Relaxed structures: Pm-3m ScAl3(111) on P3121 GeO2(10-10)

2 cells of ScAl3(111) on 2 of GeO2(10-10), with [10-1] along [0001]; the film is strained by −1.4% and −2.1% in the plane and +0.9% along its normal. The learned potential PET-MAD placed the film on the substrate, for up to three pairs of terminations. DFT then relaxed up to 6 Å on each side of the interface, with the rest of the substrate held and the rest of the film rigid, and the same atoms of each slab alone.

The interface (30 Al, 30 Ge, 60 O and 10 Sc atoms), relaxed in r2SCAN+rVV10:
130
Lattice="0 5.6507 0 -9.855 0 0 0 0 44.8" pbc="T T F"
O -6.414 0.476 6.92
O -1.487 0.476 6.92
O -5.864 3.279 6.885
O -0.936 3.279 6.885
Ge -5.712 1.817 7.822
Ge -0.784 1.817 7.822
Ge -6.486 4.616 7.808
Ge -1.559 4.616 7.808
O -8.991 1.375 8.171
O -4.063 1.375 8.171
O -8.134 4.321 8.3
O -3.207 4.321 8.3
Ge -8.94 5.577 9.186
Ge -4.013 5.577 9.186
O -5.634 4.967 9.341
O -0.706 4.967 9.341
O -6.394 2.227 9.361
O -1.467 2.227 9.361
O -8.238 0.401 10.691
O -3.311 0.401 10.691
Ge -7.2 1.804 10.843
Ge -2.273 1.804 10.843
O -8.148 3.222 11.19
O -3.22 3.222 11.19
O -6.095 1.395 12.145
O -1.168 1.395 12.145
O -5.486 4.255 12.497
O -0.559 4.255 12.497
Ge -8.755 3.767 12.731
Ge -3.827 3.767 12.731
Ge -6.291 0 13.188
Ge -1.364 0 13.188
O -7.95 5.162 13.422
O -3.022 5.162 13.422
O -8.559 2.372 13.774
O -3.632 2.372 13.774
O -5.665 0.488 14.741
O -0.737 0.488 14.741
Ge -9.591 1.884 15.093
Ge -4.664 1.884 15.093
O -5.665 3.279 15.445
O -0.737 3.279 15.445
O -8.559 1.395 16.412
O -3.632 1.395 16.412
O -7.95 4.255 16.764
O -3.022 4.255 16.764
Ge -6.291 3.767 16.998
Ge -1.364 3.767 16.998
Ge -8.755 0 17.455
Ge -3.827 0 17.455
O -5.486 5.162 17.689
O -0.559 5.162 17.689
O -6.095 2.372 18.041
O -1.168 2.372 18.041
O -8.129 0.488 19.008
O -3.201 0.488 19.008
Ge -7.128 1.884 19.36
Ge -2.2 1.884 19.36
O -8.129 3.279 19.712
O -3.201 3.279 19.712
O -6.095 1.395 20.68
O -1.168 1.395 20.68
O -5.486 4.255 21.031
O -0.559 4.255 21.031
Ge -8.755 3.767 21.266
Ge -3.827 3.767 21.266
Ge -6.289 5.645 21.71
Ge -1.359 5.649 21.715
O -7.95 5.171 21.929
O -3.021 5.179 21.908
O -8.607 2.381 22.315
O -3.674 2.408 22.359
O -5.611 0.419 23.258
O -0.715 0.459 23.277
Ge -9.625 1.893 23.637
Ge -4.727 1.879 23.644
O -5.935 3.114 23.953
O -0.897 3.186 24.005
O -3.021 4.621 24.905
O -8.645 1.615 25.032
O -8.024 4.521 25.035
O -3.858 1.637 25.122
Ge -6.48 3.836 25.421
Ge -1.497 3.987 25.405
Ge -3.73 0.134 26.09
Ge -8.556 0.208 26.124
O -5.464 5.115 26.111
O -0.496 5.229 26.257
O -6.591 2.975 27.044
O -1.687 3.13 26.991
Al -0.583 4.601 28.176
Al -5.547 1.86 28.336
Al -8.08 3.209 28.341
Al -3.142 3.158 28.315
Sc -5.597 4.657 28.281
Sc -0.682 1.796 28.374
Al -8.076 0.374 28.509
Al -3.155 0.419 28.454
Sc -7.216 1.802 30.739
Al -2.304 1.811 30.741
Al -9.692 3.205 30.741
Al -4.763 3.205 30.734
Al -7.222 4.604 30.733
Sc -2.279 4.612 30.686
Al -9.708 0.399 30.757
Al -4.774 0.352 30.752
Al -6.399 0.382 33.12
Al -1.469 0.381 33.117
Al -8.864 1.791 33.114
Sc -3.934 1.791 33.117
Al -6.397 3.206 33.117
Al -1.472 3.208 33.12
Sc -8.861 4.617 33.117
Al -3.937 4.616 33.114
Sc -0.65 1.791 35.446
Sc -5.578 4.617 35.446
Al -8.046 0.373 35.511
Al -3.117 0.388 35.511
Al -5.568 1.79 35.51
Al -8.045 3.213 35.511
Al -3.119 3.198 35.511
Al -0.64 4.615 35.51
Sc -7.22 1.793 37.837
Sc -2.292 4.618 37.837
Al -9.673 0.365 37.938
Al -4.747 0.395 37.935
Al -2.31 1.793 37.93
Al -9.674 3.22 37.935
Al -4.745 3.191 37.938
Al -7.238 4.619 37.93

The strained slab of Pm-3m ScAl3(111) alone (30 Al and 10 Sc atoms), relaxed in r2SCAN+rVV10:
40
Lattice="0 5.6507 0 -9.855 0 0 0 0 23.04" pbc="T T F"
Al -8.032 0.359 6.654
Al -3.105 0.381 6.654
Al -5.536 1.783 6.673
Al -8.032 3.206 6.654
Al -3.105 3.184 6.654
Al -0.608 4.608 6.673
Sc -0.63 1.783 6.829
Sc -5.558 4.608 6.829
Al -9.649 0.355 9.122
Al -4.722 0.382 9.123
Al -2.286 1.782 9.132
Al -9.65 3.207 9.123
Al -4.722 3.18 9.122
Al -7.213 4.607 9.132
Sc -7.197 1.782 9.185
Sc -2.27 4.607 9.185
Al -6.37 0.371 11.522
Al -1.44 0.37 11.518
Al -8.835 1.78 11.515
Sc -3.904 1.78 11.519
Al -6.367 3.195 11.518
Al -1.442 3.196 11.522
Sc -8.832 4.606 11.519
Al -3.907 4.605 11.515
Sc -0.621 1.78 13.848
Sc -5.548 4.606 13.848
Al -8.017 0.362 13.913
Al -3.088 0.376 13.912
Al -5.538 1.779 13.912
Al -8.015 3.202 13.912
Al -3.089 3.187 13.913
Al -0.611 4.604 13.912
Sc -7.19 1.782 16.238
Sc -2.263 4.607 16.238
Al -9.643 0.354 16.34
Al -4.717 0.384 16.337
Al -2.281 1.782 16.332
Al -9.645 3.209 16.337
Al -4.716 3.179 16.34
Al -7.208 4.608 16.332

The interface (30 Al, 30 Ge, 60 O and 10 Sc atoms), relaxed in r2SCAN+rVV10:
130
Lattice="0 5.6507 0 -9.855 0 0 0 0 46.08" pbc="T T F"
O -8.572 1.756 7.077
O -3.645 1.756 7.077
O -7.975 4.441 7.481
O -3.048 4.441 7.481
Ge -8.735 0.377 7.957
Ge -3.807 0.377 7.957
Ge -6.495 4.082 8.218
Ge -1.567 4.082 8.218
O -5.455 5.41 8.331
O -0.527 5.41 8.331
O -6.064 2.586 8.91
O -1.136 2.586 8.91
O -8.028 0.457 9.634
O -3.101 0.457 9.634
Ge -7.145 1.862 10.128
Ge -2.217 1.862 10.128
O -8.128 3.269 10.493
O -3.201 3.269 10.493
O -6.102 1.383 11.438
O -1.175 1.383 11.438
O -5.481 4.265 11.795
O -0.553 4.265 11.795
Ge -8.756 3.767 12.044
Ge -3.828 3.767 12.044
Ge -6.291 0 12.494
Ge -1.364 0 12.494
O -7.95 5.162 12.728
O -3.022 5.162 12.728
O -8.559 2.372 13.079
O -3.632 2.372 13.079
O -5.665 0.488 14.047
O -0.737 0.488 14.047
Ge -9.591 1.884 14.399
Ge -4.664 1.884 14.399
O -5.665 3.279 14.751
O -0.737 3.279 14.751
O -8.559 1.395 15.718
O -3.632 1.395 15.718
O -7.95 4.255 16.07
O -3.022 4.255 16.07
Ge -6.291 3.767 16.304
Ge -1.364 3.767 16.304
Ge -8.755 0 16.761
Ge -3.827 0 16.761
O -5.486 5.162 16.995
O -0.559 5.162 16.995
O -6.095 2.372 17.347
O -1.168 2.372 17.347
O -8.129 0.488 18.314
O -3.201 0.488 18.314
Ge -7.128 1.884 18.666
Ge -2.2 1.884 18.666
O -8.129 3.279 19.018
O -3.201 3.279 19.018
O -6.095 1.395 19.986
O -1.168 1.395 19.986
O -5.486 4.255 20.337
O -0.559 4.255 20.337
Ge -8.755 3.767 20.572
Ge -3.827 3.767 20.572
Ge -6.291 0 21.028
Ge -1.364 0 21.028
O -7.95 5.162 21.262
O -3.022 5.162 21.262
O -8.559 2.372 21.614
O -3.632 2.372 21.614
O -5.649 0.471 22.577
O -0.764 0.491 22.584
Ge -9.557 1.836 22.933
Ge -4.624 1.84 22.943
O -0.631 3.267 23.334
O -5.607 3.22 23.389
O -8.464 1.211 24.137
O -3.535 1.295 24.198
O -2.956 4.16 24.719
O -7.871 4.09 24.829
Ge -1.288 3.665 24.9
Ge -6.2 3.62 24.983
Ge -8.678 5.579 25.303
Ge -3.7 5.623 25.316
O -5.411 5.141 25.554
O -0.472 5.061 25.611
O -1.114 2.204 25.816
O -5.798 2.311 26.043
O -8.013 0.593 26.773
O -3.105 0.429 26.905
Ge -6.265 0.952 27.131
Ge -1.584 1.505 27.383
O -2.387 3.157 28.233
O -7.344 3.692 28.43
Sc -3.274 5.008 29.07
Al -5.784 3.6 29.389
Al -8.302 4.924 29.358
Al -0.734 0.616 29.543
Sc -8.22 2.135 29.46
Al -3.421 2.203 29.525
Al -0.866 3.497 29.457
Al -5.69 0.772 29.563
Al -4.08 0.669 31.848
Al -6.554 2.176 31.816
Al -9.049 3.563 31.813
Al -4.111 3.568 31.783
Al -1.679 4.91 31.786
Al -9.02 0.745 31.888
Sc -1.646 2.098 31.867
Sc -6.587 4.989 31.875
Al -7.411 0.719 34.225
Al -2.481 0.72 34.229
Sc -4.947 2.129 34.226
Al -0.016 2.128 34.222
Al -7.409 3.545 34.229
Al -2.483 3.544 34.225
Al -4.943 4.954 34.222
Sc -0.019 4.955 34.226
Al -5.763 0.725 36.619
Al -0.834 0.711 36.62
Sc -8.23 2.129 36.555
Al -3.313 2.128 36.619
Al -5.761 3.536 36.62
Al -0.835 3.551 36.619
Al -8.24 4.953 36.619
Sc -3.302 4.954 36.555
Sc -1.66 2.131 38.945
Sc -6.588 4.956 38.945
Al -9.062 0.703 39.047
Al -4.134 0.733 39.044
Al -6.57 2.131 39.039
Al -4.135 3.528 39.047
Al -9.061 3.558 39.044
Al -1.642 4.957 39.039
